Relaxed structures from a DFT study of interstitial H near the interface of amorphous Al2O3 on amorphous In3GaZn2O8

They can include metastable forms and reference structures, such as a clean host or a free molecule. Learned potentials proposed many of the starting structures, and made any amorphous part.

A periodic cell (Al52Ga10HIn30O158Zn20, charge +1), relaxed in r2SCAN:
271
Lattice="11 0 0 0 11 0 0 0 26.1985" pbc="T T T"
O 7.534 9.485 0.244
O 0.325 10.078 0.209
In 8.238 3.53 0.391
In 2.553 3.753 0.643
O 5.539 7.175 0.621
Zn 6.914 0.245 0.792
Zn 3.581 0.344 0.759
O 9.224 5.189 1.013
Ga 5.729 5.285 1.039
O 5.971 3.204 1.146
In 3.463 7.465 1.097
In 9.393 9.118 1.067
O 1.312 7.744 1.156
O 3.852 5.226 1.421
In 0.088 6.039 1.406
Zn 0.047 2.424 1.622
O 9.178 2.244 1.703
O 3.269 9.683 1.736
O 3.293 2.034 1.919
Zn 1.331 9.718 1.959
O 1.042 3.979 2.272
O 5.852 0.115 2.433
O 9.458 7.502 2.402
O 0.863 0.793 2.568
O 8.867 10.514 2.584
Zn 8.464 5.737 2.716
In 5.334 2.128 2.784
O 6.527 5.638 2.751
O 3.938 7.274 3.169
Zn 4.113 5.185 3.414
Ga 10.334 0.093 3.519
Ga 2.341 1.533 3.477
Zn 8.873 2.733 3.524
O 0.576 6.514 3.619
In 4.285 9.46 3.562
O 0.264 9.445 3.661
O 7.162 1.974 3.934
O 9.447 4.508 4.016
Ga 10.212 7.747 4.109
In 7.275 10.705 4.134
O 4.699 3.521 4.217
O 6.149 8.938 4.232
O 3.542 0.358 4.293
In 0.648 4.439 4.32
Zn 2.314 7.124 4.289
In 6.407 6.89 4.548
O 10.045 1.512 4.61
O 2.655 5.286 4.83
O 1.771 2.565 4.901
O 8.544 7.131 4.994
O 2.937 8.711 5.246
Zn 1.179 9.499 5.422
In 6.324 2.879 5.621
O 8.859 10.172 5.567
O 6.863 4.992 5.665
O 10.845 8.099 5.919
Zn 4.35 0.471 6.042
O 6.382 0.499 6
In 8.964 5.006 6.056
In 3.167 3.852 6.156
O 0.104 4.852 6.321
O 5.174 6.919 6.262
In 9.163 1.054 6.471
Zn 1.178 1.579 6.542
O 4.534 2.342 6.619
O 8.137 2.965 6.754
In 8.867 8.402 6.791
O 1.157 10.646 6.932
Zn 0.385 6.572 7.085
In 3.879 8.22 7.114
Zn 5.898 5.477 7.304
O 10.611 2.009 7.526
O 4.352 10.261 7.614
O 2.137 2.841 7.749
O 9.349 6.453 7.666
O 1.759 7.758 7.93
O 4.198 4.689 8.034
O 7.197 8.752 7.964
In 6.467 10.77 8.013
Ga 0.903 9.463 8.293
O 8.381 0.571 8.396
In 4.02 2.522 8.69
In 7.805 2.8 8.838
O 6.858 4.87 8.928
O 5.978 1.718 8.96
O 10.177 9.201 8.982
In 0.406 3.05 9.082
O 4.424 7.938 9.197
Zn 8.669 5.668 9.285
O 9.472 3.907 9.735
In 6.597 8.076 9.827
In 3.975 10.05 9.818
O 3.311 1.022 9.942
Zn 2.226 7.509 9.875
O 1.839 9.634 9.899
In 4.737 5.273 9.977
In 9.345 0.078 10.159
O 6.107 10.094 10.247
O 10.912 1.377 10.394
O 1.794 3.819 10.43
Zn 1.572 0.496 10.639
O 8.52 7.216 10.566
Ga 10.161 8.134 10.58
O 4.597 3.311 10.718
O 0.488 6.909 10.722
O 7.997 1.696 10.872
Zn 5.97 1.789 10.95
O 3.183 6.327 11.077
O 5.999 6.464 11.142
Ga 2.994 2.88 11.597
O 9.886 9.635 11.696
In 9.216 3.044 11.774
In 1.383 5.337 11.903
O 3.842 9.45 11.951
Zn 7.721 6.333 12.199
O 2.2 1.36 12.315
In 4.555 7.423 12.329
Zn 5.745 10.246 12.375
O 5.419 1.083 12.612
O 10.925 3.647 12.599
O 7.954 4.487 12.675
O 6.404 8.483 12.761
O 2.849 4.151 12.926
O 10.187 0.93 13.4
Ga 10.515 10.031 13.466
Ga 0.942 1.58 13.589
In 2.611 9.455 13.617
H 9.376 7.45 13.699
O 0.635 8.519 13.726
O 0.629 5.766 13.889
O 8.533 7.046 13.943
O 3.428 7.506 13.985
Ga 5.982 1.691 14.242
O 5.632 3.574 14.185
Al 7.375 4.043 14.296
Al 10.949 4.205 14.27
O 7.788 2.283 14.413
Zn 3.886 4.293 14.456
O 1.317 10.915 14.476
In 7.187 8.692 14.659
O 6.394 10.635 14.738
O 0.956 2.88 14.84
Al 0.715 7.167 14.904
O 9.332 9.858 14.901
O 9.487 4.384 15.23
In 9.169 1.068 15.376
O 7.167 5.459 15.408
O 3.103 9.385 15.686
Al 8.873 6.005 15.837
Al 3.66 7.614 15.832
O 4.049 5.744 15.878
O 10.222 7.247 15.885
O 5.639 7.671 15.923
O 5.279 1.554 16.035
O 1.928 6.87 16.113
Al 1.847 10.5 16.242
O 3.025 3.518 16.311
Al 6.17 0.08 16.437
Al 5.73 5.835 16.434
Al 9.766 8.905 16.387
Al 1.254 2.643 16.623
Al 2.377 5.205 16.68
O 8.066 8.423 16.656
O 2.08 1.112 16.835
O 10.412 2.071 16.772
O 7.869 0.362 16.905
O 0.303 9.722 16.898
Al 4.542 2.856 17.01
O 0.66 4.372 16.984
Al 9.769 3.709 17.247
O 5.678 4.187 17.311
O 5.487 9.807 17.416
O 8.849 5.269 17.515
Al 6.513 8.244 17.513
O 8.037 2.931 17.755
O 3.82 7.744 17.837
O 6.564 6.425 17.986
Al 7.263 4.496 18.096
O 2.589 10.248 18.197
Al 7.9 1.312 18.393
O 2.526 5.333 18.431
Al 4.071 9.386 18.358
O 4.153 2.026 18.489
Al 2.515 1.116 18.713
O 1.42 2.61 18.692
Al 0.828 9.651 18.652
Al 2.679 6.981 18.954
O 6.428 0.658 19.149
O 10.201 3.567 19.103
Al 1.07 4.42 19.058
O 1.304 8.035 19.149
O 10.123 9.148 19.226
O 6.8 8.564 19.262
O 9.302 0.954 19.4
O 0.029 5.813 19.441
O 0.786 0.263 19.488
Al 10.855 1.912 19.461
Al 7.188 6.833 19.71
O 7.484 4.776 19.86
Al 9.416 5.083 19.916
Al 10.631 7.488 19.901
Al 5.027 1.578 19.993
O 8.901 6.857 20.035
O 4.499 9.384 20.139
Al 9.44 10.397 20.248
Al 6.344 10.025 20.29
O 3.285 0.902 20.431
O 3.405 6.816 20.545
O 1.815 4.336 20.867
O 5.903 6.423 20.882
O 5.884 2.867 20.971
O 7.937 10.257 21.063
O 0.429 1.952 21.202
Al 6.108 4.667 21.315
Al 4.8 7.796 21.305
Al 0.942 0.241 21.415
O 5.529 0.397 21.379
O 2.03 9.842 21.518
Al 3.75 10.493 21.491
O 9.811 4.666 21.602
Al 2.909 5.522 21.628
O 0.107 7.482 21.616
O 10.398 10.447 21.7
O 6.135 8.826 21.969
Al 1.338 3.129 22.066
O 4.327 4.607 22.202
Al 6.478 1.707 22.306
Al 1.659 8.189 22.378
Al 0.067 5.792 22.5
O 3.588 8.314 22.58
O 8.141 2.314 22.682
Al 7.524 9.61 22.654
O 7.152 4.876 22.823
O 1.845 6.332 22.78
O 2.726 2.449 22.996
Al 8.794 4.121 22.956
O 0.599 4.072 23.315
O 3.939 10.937 23.294
O 0.979 0.459 23.399
Al 10.43 10.04 23.402
Al 4.106 3.43 23.51
O 8.954 8.936 23.458
O 6.986 0.11 23.56
O 5.549 2.41 23.685
O 9.773 5.912 23.746
Al 2.609 0.891 23.864
O 0.715 8.844 23.855
O 4.962 6.455 24.076
Al 6.512 5.78 24.226
Al 4.095 7.923 24.208
Al 8.52 1.534 24.256
Al 5.37 10.815 24.345
Al 9.205 7.408 24.402
O 9.806 0.344 24.558
O 9.313 3.377 24.591
O 7.51 7.139 24.831
O 5.334 9.113 24.822
Al 0.046 3.861 24.953
O 3.973 3.404 25.297
O 2.77 8.049 25.345
Al 0.495 0.619 25.36
O 2.313 0.625 25.542
O 7.429 1.8 25.646
Al 5.653 2.598 25.585
O 6.559 4.625 25.572
Al 0.978 8.423 25.615
O 5.155 0.775 25.831
O 10.227 7.776 25.789
Al 6.504 8.226 25.823
O 0.431 2.344 25.858
O 0.993 4.963 25.962

A periodic cell (Al52Ga10HIn30O158Zn20, charge +1), relaxed in r2SCAN:
271
Lattice="11 0 0 0 11 0 0 0 26.1985" pbc="T T T"
O 0.318 10.062 0.211
O 7.522 9.472 0.252
In 8.243 3.513 0.401
O 5.544 7.158 0.643
In 2.552 3.75 0.664
Zn 6.902 0.23 0.808
Zn 3.574 0.34 0.77
O 9.195 5.182 1.054
Ga 5.736 5.272 1.064
In 3.458 7.451 1.099
In 9.378 9.095 1.083
O 5.97 3.197 1.165
O 1.3 7.72 1.16
O 3.856 5.216 1.433
In 0.071 6.019 1.436
Zn 0.057 2.415 1.625
O 9.189 2.235 1.713
O 3.274 9.672 1.741
O 3.304 2.028 1.939
Zn 1.337 9.696 1.948
O 1.041 3.968 2.295
O 9.441 7.491 2.434
O 5.848 0.1 2.454
O 0.88 0.777 2.553
O 8.862 10.508 2.578
In 5.344 2.12 2.809
O 6.501 5.621 2.811
Zn 8.444 5.73 2.762
O 3.92 7.274 3.166
Zn 4.156 5.194 3.423
Ga 10.345 0.08 3.489
Ga 2.343 1.513 3.486
Zn 8.893 2.731 3.534
O 0.562 6.501 3.645
O 0.261 9.427 3.642
In 4.297 9.443 3.569
O 7.184 1.963 3.934
O 9.461 4.5 4.052
Ga 10.199 7.738 4.14
In 7.281 10.675 4.145
O 4.732 3.521 4.25
O 6.155 8.899 4.242
O 3.528 0.333 4.314
In 0.669 4.429 4.35
Zn 2.308 7.106 4.286
O 10.095 1.501 4.583
In 6.422 6.864 4.649
O 2.677 5.276 4.822
O 1.805 2.558 4.918
O 8.553 7.104 5.037
O 2.955 8.673 5.264
Zn 1.202 9.473 5.374
In 6.39 2.863 5.639
O 8.866 10.136 5.563
O 6.885 4.971 5.795
O 10.851 8.101 5.936
O 6.361 0.463 5.969
Zn 4.346 0.485 6.058
In 3.244 3.835 6.124
In 9.003 4.987 6.098
In 9.283 1.01 6.444
O 0.157 4.827 6.374
O 5.243 6.911 6.387
Zn 1.258 1.593 6.579
O 4.614 2.354 6.656
O 8.246 2.914 6.705
O 1.154 10.659 6.848
In 8.859 8.383 6.852
Zn 0.385 6.58 7.118
In 3.886 8.22 7.137
Zn 6.005 5.479 7.49
O 10.69 1.926 7.617
O 4.334 10.265 7.616
O 9.382 6.428 7.689
O 2.246 2.838 7.776
O 4.21 4.748 7.967
O 1.728 7.792 7.987
O 7.174 8.696 8.018
In 6.498 10.705 7.956
Ga 0.886 9.508 8.216
O 8.432 0.508 8.31
In 4.198 2.603 8.734
In 7.969 2.715 8.795
O 6.093 1.704 8.947
O 10.175 9.223 8.935
In 0.527 3.161 9.04
O 7.036 4.695 9.045
O 4.355 7.942 9.217
Zn 8.797 5.662 9.383
O 9.608 3.879 9.71
In 3.905 5.587 9.813
O 1.796 9.814 9.843
In 3.963 10.071 9.813
In 9.564 0.093 10.008
O 3.463 1.114 9.986
Zn 1.864 7.816 10.035
In 6.548 8.071 9.971
O 6.07 10.17 10.161
O 1.977 4.096 10.33
O 0.02 1.505 10.421
O 8.389 7.234 10.473
O 4.656 3.65 10.644
Ga 9.945 8.151 10.594
Zn 1.708 0.68 10.651
O 0.249 6.902 10.684
Zn 6.227 1.151 10.822
O 8.165 1.546 10.785
O 5.629 6.308 10.917
Zn 6.466 4.543 11.059
O 2.857 6.7 11.219
Ga 3.137 3.077 11.607
O 9.909 9.699 11.643
In 9.36 2.894 11.727
In 1.256 5.451 11.931
O 3.792 9.503 11.971
O 2.288 1.583 12.315
In 4.557 7.397 12.343
O 7.812 4.246 12.371
O 5.425 1.149 12.542
O 10.983 3.762 12.496
O 6.347 8.491 12.6
Zn 5.539 10.255 12.735
O 2.905 4.382 12.869
H 8.306 6.699 13.216
O 10.213 1.01 13.325
Ga 10.475 10.039 13.419
Ga 0.993 1.598 13.574
In 2.566 9.401 13.63
O 0.619 8.546 13.739
O 5.62 3.737 14.028
O 0.652 5.785 13.953
O 8.633 7.137 14.014
O 3.474 7.511 14.019
Ga 5.901 1.905 14.129
Al 7.461 4.113 14.151
Al 10.911 4.238 14.189
O 7.715 2.31 14.387
Zn 3.887 4.47 14.433
O 1.333 10.953 14.436
In 7.162 8.554 14.559
O 6.282 10.46 14.642
O 0.9 2.921 14.799
O 9.301 4.471 14.801
Al 0.632 7.204 14.935
O 9.346 9.959 14.884
In 9.12 1.107 15.316
O 7.096 5.503 15.295
Al 8.838 6.031 15.654
O 3.066 9.402 15.694
O 5.202 1.567 15.878
O 4.013 5.767 15.925
Al 3.633 7.635 15.86
O 5.607 7.682 15.919
O 10.186 7.269 15.953
O 1.891 6.904 16.117
Al 1.809 10.525 16.224
Al 6.089 0.061 16.285
O 2.972 3.543 16.289
Al 9.724 8.944 16.349
Al 5.725 5.846 16.391
Al 1.206 2.674 16.578
O 8.019 8.525 16.613
O 10.352 2.11 16.715
Al 2.314 5.228 16.671
O 7.753 0.426 16.809
O 2.024 1.14 16.819
Al 4.506 2.86 16.943
O 0.272 9.753 16.89
O 0.585 4.375 16.974
O 5.678 4.17 17.236
O 8.813 5.194 17.313
Al 9.737 3.662 17.381
O 5.447 9.852 17.383
Al 6.492 8.283 17.472
O 8.019 2.914 17.83
O 3.801 7.769 17.845
O 6.575 6.423 17.944
Al 7.251 4.502 18.042
O 2.561 10.274 18.189
Al 4.051 9.418 18.348
Al 7.854 1.269 18.36
O 4.158 2.01 18.429
O 2.474 5.344 18.425
Al 0.801 9.656 18.64
Al 2.497 1.134 18.692
O 1.381 2.614 18.703
Al 2.659 6.992 18.946
Al 1.05 4.42 19.088
O 1.281 8.04 19.145
O 6.416 0.633 19.172
O 10.172 3.556 19.167
O 6.762 8.568 19.234
O 10.106 9.143 19.23
O 9.284 0.922 19.357
O 10.983 5.8 19.448
O 0.764 0.257 19.513
Al 10.837 1.891 19.499
Al 7.165 6.834 19.673
O 7.482 4.796 19.821
Al 10.613 7.488 19.897
Al 5.022 1.584 19.964
Al 9.383 5.089 19.984
O 8.875 6.864 20.038
O 4.477 9.4 20.136
Al 9.424 10.387 20.248
Al 6.327 10.027 20.283
O 3.288 0.928 20.401
O 3.38 6.814 20.539
O 1.796 4.334 20.878
O 5.882 6.425 20.858
O 5.871 2.879 20.952
O 7.921 10.245 21.062
O 0.41 1.944 21.231
Al 6.086 4.677 21.31
Al 4.776 7.802 21.291
Al 0.919 0.229 21.438
O 5.51 0.411 21.387
O 2.034 9.854 21.532
Al 3.746 10.528 21.48
O 9.792 4.659 21.643
Al 2.893 5.526 21.634
O 0.101 7.472 21.614
O 10.375 10.438 21.711
O 6.112 8.826 21.963
Al 1.329 3.124 22.082
O 4.311 4.607 22.205
Al 6.452 1.723 22.297
Al 1.652 8.185 22.383
Al 0.057 5.791 22.529
O 3.572 8.284 22.584
O 8.119 2.306 22.693
Al 7.506 9.598 22.651
O 7.133 4.875 22.822
O 1.831 6.327 22.793
O 2.719 2.439 23.003
Al 8.768 4.104 22.984
O 0.598 4.069 23.332
O 3.931 10.931 23.297
O 0.968 0.448 23.414
Al 10.406 10.019 23.411
Al 4.092 3.432 23.521
O 8.93 8.919 23.46
O 6.982 0.099 23.574
O 5.539 2.416 23.688
O 9.767 5.911 23.77
Al 2.601 0.881 23.877
O 0.697 8.828 23.858
O 4.94 6.432 24.106
Al 6.495 5.765 24.24
Al 4.08 7.905 24.213
Al 8.478 1.486 24.256
Al 9.185 7.401 24.416
Al 5.359 10.803 24.353
O 9.787 0.324 24.563
O 9.301 3.372 24.606
O 7.491 7.125 24.839
O 5.321 9.098 24.826
Al 0.036 3.844 24.966
O 3.963 3.396 25.309
Al 0.483 0.602 25.363
O 2.757 8.04 25.351
O 2.304 0.615 25.553
Al 5.647 2.598 25.597
O 6.553 4.603 25.581
Al 0.963 8.406 25.622
O 7.417 1.787 25.661
O 5.147 0.768 25.836
O 10.207 7.77 25.802
Al 6.49 8.213 25.833
O 0.417 2.325 25.86
O 0.975 4.943 25.987

A periodic cell (Al52Ga10HIn30O158Zn20, charge +1), relaxed in r2SCAN:
271
Lattice="11 0 0 0 11 0 0 0 26.1985" pbc="T T T"
O 7.538 9.479 0.25
O 0.333 10.07 0.211
In 8.235 3.523 0.399
In 2.548 3.745 0.646
O 5.537 7.159 0.622
Zn 6.94 0.243 0.819
Zn 3.598 0.338 0.779
O 9.22 5.189 1.006
Ga 5.722 5.269 1.05
In 3.466 7.456 1.109
In 9.398 9.123 1.078
O 5.968 3.195 1.157
O 1.318 7.736 1.167
O 3.845 5.218 1.422
In 0.084 6.035 1.417
Zn 0.043 2.421 1.629
O 9.175 2.242 1.707
O 3.269 9.674 1.741
O 3.286 2.038 1.915
Zn 1.334 9.726 1.961
O 1.034 3.976 2.277
O 5.843 0.117 2.433
O 9.441 7.502 2.4
O 0.854 0.791 2.568
O 8.846 10.536 2.566
Zn 8.446 5.747 2.704
In 5.32 2.126 2.796
O 6.516 5.634 2.758
O 3.947 7.262 3.175
Zn 4.107 5.185 3.418
Ga 10.311 0.104 3.519
Ga 2.328 1.545 3.47
Zn 8.861 2.751 3.52
O 0.563 6.515 3.616
O 0.233 9.448 3.631
In 4.281 9.467 3.567
O 7.156 1.987 3.934
O 9.432 4.525 4.007
Ga 10.193 7.744 4.104
In 7.256 10.714 4.133
O 4.689 3.525 4.218
O 6.144 8.939 4.229
O 3.543 0.38 4.273
In 0.634 4.439 4.32
Zn 2.308 7.125 4.279
O 10.049 1.538 4.599
In 6.385 6.896 4.561
O 2.639 5.293 4.827
O 1.762 2.577 4.891
O 8.526 7.142 4.993
O 2.934 8.723 5.211
Zn 1.17 9.501 5.369
O 8.861 10.197 5.535
In 6.312 2.888 5.625
O 6.833 5.006 5.677
O 10.838 8.11 5.892
Zn 4.3 0.509 6.039
O 6.342 0.517 5.973
In 8.941 5.031 6.04
In 3.147 3.874 6.164
O 0.086 4.841 6.322
O 5.14 6.936 6.274
In 9.143 1.081 6.449
Zn 1.173 1.58 6.517
O 4.517 2.375 6.628
O 8.139 2.983 6.749
In 8.865 8.438 6.789
O 1.252 10.651 6.866
Zn 0.378 6.579 7.056
In 3.86 8.272 7.102
Zn 5.849 5.484 7.312
O 10.628 1.871 7.58
O 9.352 6.473 7.637
O 4.296 10.313 7.614
O 2.106 2.853 7.724
O 1.759 7.776 7.883
O 7.144 8.776 7.902
In 6.408 10.79 7.986
O 4.153 4.715 8.059
Ga 0.937 9.496 8.227
O 8.322 0.579 8.346
In 3.974 2.546 8.701
In 7.761 2.798 8.844
O 10.168 9.223 8.807
O 5.929 1.721 8.94
O 6.819 4.842 8.915
In 0.38 3.054 9.069
Zn 8.648 5.605 9.205
O 4.347 8.028 9.206
O 9.453 3.873 9.687
Zn 2.244 7.533 9.825
In 6.52 8.138 9.773
O 1.809 9.669 9.87
In 3.954 10.116 9.867
O 3.248 1.077 9.992
In 4.728 5.226 10.016
In 9.309 0.103 10.076
O 6.075 10.157 10.222
Ga 10.116 8.078 10.328
O 10.847 1.407 10.431
O 1.835 3.782 10.378
O 8.458 7.232 10.352
O 0.479 6.926 10.62
Zn 1.493 0.485 10.662
O 4.606 3.277 10.737
O 7.964 1.679 10.847
Zn 5.954 1.682 10.927
O 3.167 6.352 11.069
O 5.954 6.517 11.083
O 9.846 9.57 11.492
Ga 2.975 2.811 11.583
In 9.277 2.905 11.824
In 1.389 5.337 11.825
Zn 7.741 6.335 11.977
O 3.838 9.523 12.024
O 2.124 1.326 12.332
In 4.51 7.465 12.32
O 10.888 3.913 12.44
O 8.012 4.565 12.589
O 5.39 1.189 12.68
Zn 5.668 10.291 12.714
O 6.37 8.438 12.765
O 2.87 4.139 12.873
O 10.039 1.308 13.322
O 8.893 7.548 13.3
Ga 10.059 9.185 13.261
Ga 0.858 1.46 13.619
H 9.486 6.874 13.664
O 0.676 8.459 13.736
In 2.555 9.519 13.658
O 0.758 5.751 13.921
O 3.409 7.53 14.017
Ga 5.916 2.057 14.184
O 5.707 3.913 14.212
Al 10.961 4.224 14.154
Al 7.556 4.235 14.264
O 7.727 2.432 14.447
Zn 3.871 4.5 14.37
O 1.351 10.962 14.582
In 7.16 8.504 14.655
O 6.356 10.437 14.663
O 0.934 2.899 14.761
O 9.348 9.877 14.81
Al 0.783 7.135 14.923
O 9.441 4.512 15.016
In 9.138 1.092 15.23
O 7.311 5.75 15.338
O 3.079 9.38 15.733
O 10.181 7.25 15.785
O 5.257 1.577 15.906
O 4.061 5.764 15.914
Al 3.651 7.629 15.87
Al 8.986 5.93 16.021
O 5.621 7.678 15.964
O 1.919 6.86 16.197
Al 6.136 0.058 16.279
O 3.013 3.525 16.294
Al 9.767 8.949 16.319
Al 1.836 10.523 16.286
Al 5.784 5.851 16.398
Al 1.232 2.647 16.525
O 8.083 8.44 16.639
O 10.39 2.053 16.702
Al 2.381 5.184 16.715
O 7.827 0.382 16.786
O 2.061 1.144 16.888
O 0.283 9.709 16.927
Al 4.545 2.859 16.953
O 0.638 4.321 17.044
O 5.754 4.17 17.201
Al 9.778 3.55 17.442
O 5.492 9.845 17.393
Al 6.522 8.27 17.516
O 8.888 5.134 17.57
O 8.036 2.865 17.843
O 3.843 7.753 17.869
O 6.621 6.402 17.973
Al 7.252 4.431 18.144
O 2.579 10.254 18.21
Al 7.906 1.206 18.356
Al 4.081 9.409 18.355
O 4.21 2.03 18.452
O 2.543 5.311 18.463
Al 2.537 1.139 18.724
Al 0.825 9.627 18.684
O 1.423 2.585 18.807
Al 2.703 6.97 18.97
Al 1.104 4.382 19.111
O 6.457 0.603 19.171
O 10.191 3.49 19.216
O 1.313 8.004 19.159
O 6.812 8.554 19.258
O 10.137 9.101 19.271
O 9.323 0.879 19.368
O 0.022 5.762 19.45
O 0.786 0.217 19.564
Al 10.881 1.851 19.556
Al 7.195 6.819 19.71
O 7.485 4.752 19.887
Al 10.649 7.448 19.921
Al 5.066 1.56 19.976
Al 9.419 5.05 19.978
O 8.908 6.822 20.043
O 4.512 9.378 20.144
Al 6.358 10.008 20.309
Al 9.459 10.354 20.277
O 3.34 0.898 20.402
O 3.408 6.8 20.569
O 1.818 4.327 20.913
O 5.906 6.41 20.877
O 5.895 2.854 20.97
O 7.951 10.226 21.084
O 0.425 1.912 21.288
Al 6.105 4.655 21.336
Al 4.803 7.784 21.317
O 5.548 0.386 21.394
Al 0.935 0.2 21.485
O 2.058 9.836 21.549
Al 3.773 10.5 21.494
O 0.133 7.442 21.632
O 9.819 4.65 21.652
Al 2.92 5.514 21.664
O 10.394 10.408 21.748
O 6.145 8.807 21.973
Al 1.35 3.109 22.105
O 4.338 4.586 22.213
Al 6.482 1.696 22.312
Al 1.678 8.17 22.405
Al 0.089 5.771 22.55
O 3.599 8.293 22.596
O 8.146 2.294 22.694
Al 7.529 9.586 22.675
O 7.157 4.863 22.836
O 1.865 6.319 22.825
O 2.741 2.418 23.009
Al 8.787 4.088 22.982
O 0.621 4.06 23.348
O 3.958 10.924 23.304
O 0.994 0.425 23.441
Al 10.419 10.002 23.448
Al 4.115 3.41 23.523
O 8.948 8.904 23.488
O 7.003 0.093 23.58
O 5.561 2.397 23.693
O 9.798 5.894 23.794
Al 2.628 0.868 23.892
O 0.716 8.813 23.871
O 4.966 6.436 24.075
Al 6.514 5.764 24.243
Al 4.106 7.905 24.224
Al 8.51 1.5 24.269
Al 9.209 7.382 24.439
Al 5.384 10.8 24.363
O 9.806 0.325 24.579
O 9.313 3.358 24.606
O 5.349 9.095 24.826
O 7.513 7.115 24.856
Al 0.038 3.86 24.976
O 3.977 3.39 25.304
Al 0.506 0.612 25.372
O 2.78 8.043 25.356
O 2.324 0.622 25.568
Al 5.656 2.586 25.6
O 6.555 4.602 25.578
Al 0.988 8.409 25.634
O 7.43 1.786 25.662
O 5.16 0.765 25.839
O 10.232 7.771 25.814
Al 6.512 8.214 25.84
O 0.436 2.338 25.867
O 0.993 4.962 25.976
